Relaxed structures from a DFT study of interstitial O at the Σ3 (111)[1-10] symmetric tilt grain boundary in CsCl-type NiAl

They can include metastable forms and reference structures, such as a clean host or a free molecule. Learned potentials proposed many of the starting structures, and made any amorphous part.

A bicrystal and its third vector (Al64Ni64O), relaxed in r2SCAN:
129
Lattice="8.0999 0 0 4.05 7.0148 0 0 0 27.1758" pbc="T T T"
Al 1.015 0.591 0
Al 5.072 0.593 0
Al 3.044 4.098 0
Al 7.092 4.095 0
Ni 5.071 2.929 1.183
Ni 9.117 2.928 1.182
Ni 7.093 6.437 1.18
Ni 11.144 6.437 1.183
Al 3.044 1.76 1.752
Al 7.093 1.759 1.764
Al 5.067 5.267 1.756
Al 9.119 5.267 1.751
Ni 1.018 0.589 2.581
Ni 5.069 0.588 2.581
Ni 3.042 4.097 2.58
Ni 7.094 4.1 2.576
Al 5.068 2.927 3.524
Al 9.117 2.925 3.525
Al 7.092 6.434 3.52
Al 11.143 6.433 3.528
Ni 3.042 1.755 4.28
Ni 7.092 1.755 4.298
Ni 5.069 5.265 4.286
Ni 9.114 5.262 4.278
Al 1.016 0.587 5.115
Al 5.069 0.585 5.111
Al 3.041 4.095 5.111
Al 7.092 4.094 5.108
Ni 5.074 2.923 5.975
Ni 9.106 2.923 5.979
Ni 7.093 6.429 5.967
Ni 11.146 6.436 5.989
Al 3.04 1.759 6.755
Al 7.091 1.752 6.802
Al 5.067 5.264 6.776
Al 9.119 5.262 6.77
Ni 1.024 0.588 7.596
Ni 5.06 0.58 7.583
Ni 3.041 4.102 7.587
Ni 7.094 4.094 7.577
Al 5.073 2.92 8.44
Al 7.09 6.424 8.441
Al 9.104 2.924 8.458
Al 11.141 6.441 8.462
Ni 3.03 1.751 9.201
Ni 7.084 1.755 9.343
Ni 5.07 5.26 9.263
Ni 9.114 5.264 9.251
Al 1.02 0.583 10.047
Al 5.056 0.583 10.038
Al 3.03 4.093 10.028
Al 7.094 4.084 10.045
Ni 5.052 2.928 10.934
Ni 9.102 2.915 11.022
Ni 7.085 6.39 10.971
Ni 11.141 6.454 11.017
Al 3.044 1.722 11.686
Al 9.16 5.249 11.779
Al 5.064 5.275 11.788
Al 7.067 1.77 11.905
Ni 5.014 0.524 12.381
Ni 1.02 0.6 12.398
Ni 3.095 4.072 12.373
Ni 7.152 4.232 12.389
O 6.649 2.697 13.587
Al 4.793 2.756 13.588
Al 9.372 2.88 13.588
Al 11.141 6.372 13.588
Al 7.08 6.496 13.588
Ni 5.014 0.524 14.795
Ni 1.02 0.6 14.777
Ni 3.095 4.071 14.803
Ni 7.152 4.232 14.786
Al 7.067 1.769 15.27
Al 9.16 5.249 15.397
Al 5.064 5.275 15.388
Al 3.044 1.722 15.489
Ni 5.052 2.928 16.241
Ni 9.102 2.915 16.153
Ni 7.085 6.39 16.204
Ni 11.141 6.454 16.159
Al 1.02 0.583 17.128
Al 5.056 0.583 17.138
Al 3.031 4.093 17.147
Al 7.094 4.084 17.131
Ni 7.084 1.755 17.832
Ni 5.07 5.26 17.912
Ni 9.115 5.264 17.924
Ni 3.03 1.751 17.974
Al 5.073 2.92 18.736
Al 9.104 2.923 18.717
Al 7.09 6.423 18.735
Al 11.141 6.441 18.713
Ni 1.024 0.588 19.579
Ni 5.06 0.58 19.592
Ni 3.041 4.101 19.589
Ni 7.094 4.094 19.598
Al 3.041 1.759 20.421
Al 7.091 1.752 20.373
Al 5.067 5.263 20.4
Al 9.119 5.262 20.405
Ni 5.074 2.923 21.2
Ni 9.106 2.923 21.197
Ni 7.093 6.429 21.208
Ni 11.146 6.435 21.187
Al 1.016 0.587 22.061
Al 5.069 0.585 22.064
Al 3.041 4.095 22.064
Al 7.092 4.094 22.067
Ni 3.042 1.755 22.896
Ni 7.092 1.755 22.878
Ni 5.069 5.265 22.889
Ni 9.114 5.261 22.898
Al 11.143 6.433 23.648
Al 5.068 2.927 23.652
Al 9.117 2.924 23.651
Al 7.092 6.434 23.655
Ni 1.018 0.589 24.594
Ni 5.069 0.588 24.595
Ni 3.042 4.097 24.596
Ni 7.094 4.1 24.599
Al 3.044 1.76 25.424
Al 7.093 1.759 25.412
Al 5.067 5.267 25.42
Al 9.119 5.267 25.425
Ni 5.071 2.929 25.992
Ni 9.117 2.928 25.994
Ni 7.093 6.437 25.996
Ni 11.144 6.437 25.993

A bicrystal and its third vector (Al32Ni32O), relaxed in r2SCAN:
65
Lattice="4.05 0 0 0 7.0148 0 0 0 27.1719" pbc="T T T"
Al 1.008 0.599 0
Al 3.032 4.102 0
Ni 1.008 2.933 1.185
Ni 3.032 6.442 1.182
Al 3.033 1.764 1.759
Al 1.008 5.273 1.753
Ni 1.008 0.595 2.584
Ni 3.032 4.106 2.581
Al 1.008 2.93 3.525
Al 3.033 6.44 3.524
Ni 3.033 1.759 4.293
Ni 1.008 5.267 4.28
Al 1.008 0.59 5.118
Al 3.033 4.1 5.112
Ni 1.007 2.928 5.974
Ni 3.034 6.436 5.977
Al 3.032 1.76 6.781
Al 1.008 5.267 6.776
Ni 1.008 0.59 7.598
Ni 3.033 4.102 7.58
Al 3.033 6.431 8.447
Al 1.007 2.929 8.45
Ni 3.029 1.752 9.266
Ni 1.009 5.267 9.27
Al 1.008 0.592 10.043
Al 3.032 4.081 10.032
Ni 1.003 2.92 10.999
Ni 3.035 6.413 10.979
Al 3.03 1.733 11.799
Al 1.022 5.26 11.79
Ni 1.001 0.534 12.375
Ni 3.063 4.222 12.363
O 2.96 2.612 13.586
Al 0.994 2.744 13.586
Al 3.036 6.436 13.586
Ni 1.001 0.534 14.798
Ni 3.062 4.222 14.81
Al 3.03 1.733 15.374
Al 1.022 5.26 15.383
Ni 1.003 2.92 16.174
Ni 3.035 6.414 16.194
Al 1.007 0.592 17.129
Al 3.032 4.081 17.141
Ni 3.029 1.752 17.907
Ni 1.009 5.267 17.903
Al 1.007 2.929 18.722
Al 3.033 6.431 18.726
Ni 1.008 0.59 19.575
Ni 3.033 4.102 19.593
Al 3.032 1.76 20.392
Al 1.008 5.267 20.397
Ni 1.007 2.928 21.199
Ni 3.034 6.436 21.195
Al 1.008 0.59 22.055
Al 3.033 4.1 22.061
Ni 3.033 1.759 22.879
Ni 1.008 5.267 22.893
Al 1.007 2.93 23.647
Al 3.033 6.44 23.649
Ni 1.008 0.595 24.588
Ni 3.032 4.106 24.592
Al 3.033 1.764 25.413
Al 1.007 5.273 25.419
Ni 1.007 2.933 25.988
Ni 3.032 6.442 25.991

A bicrystal and its third vector (Al16Ni16O), relaxed in r2SCAN:
{"group": "Pm", "cell": {"a": 4.05, "b": 27.246, "c": 4.05, "beta": 120.0}, "sites": [["Al", "1a", 0.8419, 0, 0.1782], ["Al", "1b", 0.147, 0.5, 0.7861], ["Al", "2c", 0.1714, 0.3105, 0.8359], ["Al", "2c", 0.1731, 0.1294, 0.8408], ["Al", "2c", 0.4971, 0.4322, 0.4862], ["Al", "2c", 0.5054, 0.2488, 0.5046], ["Al", "2c", 0.5082, 0.0645, 0.5109], ["Al", "2c", 0.8353, 0.3683, 0.163], ["Al", "2c", 0.8388, 0.1877, 0.172], ["Ni", "2c", 0.163, 0.4047, 0.8182], ["Ni", "2c", 0.171, 0.2195, 0.8362], ["Ni", "2c", 0.1751, 0.0434, 0.8447], ["Ni", "2c", 0.5048, 0.3398, 0.5024], ["Ni", "2c", 0.5053, 0.1573, 0.5053], ["Ni", "2c", 0.8402, 0.2787, 0.1737], ["Ni", "2c", 0.8416, 0.0948, 0.1777], ["Ni", "2c", 0.8423, 0.4539, 0.1768], ["O", "1b", 0.6273, 0.5, 0.7435]]}
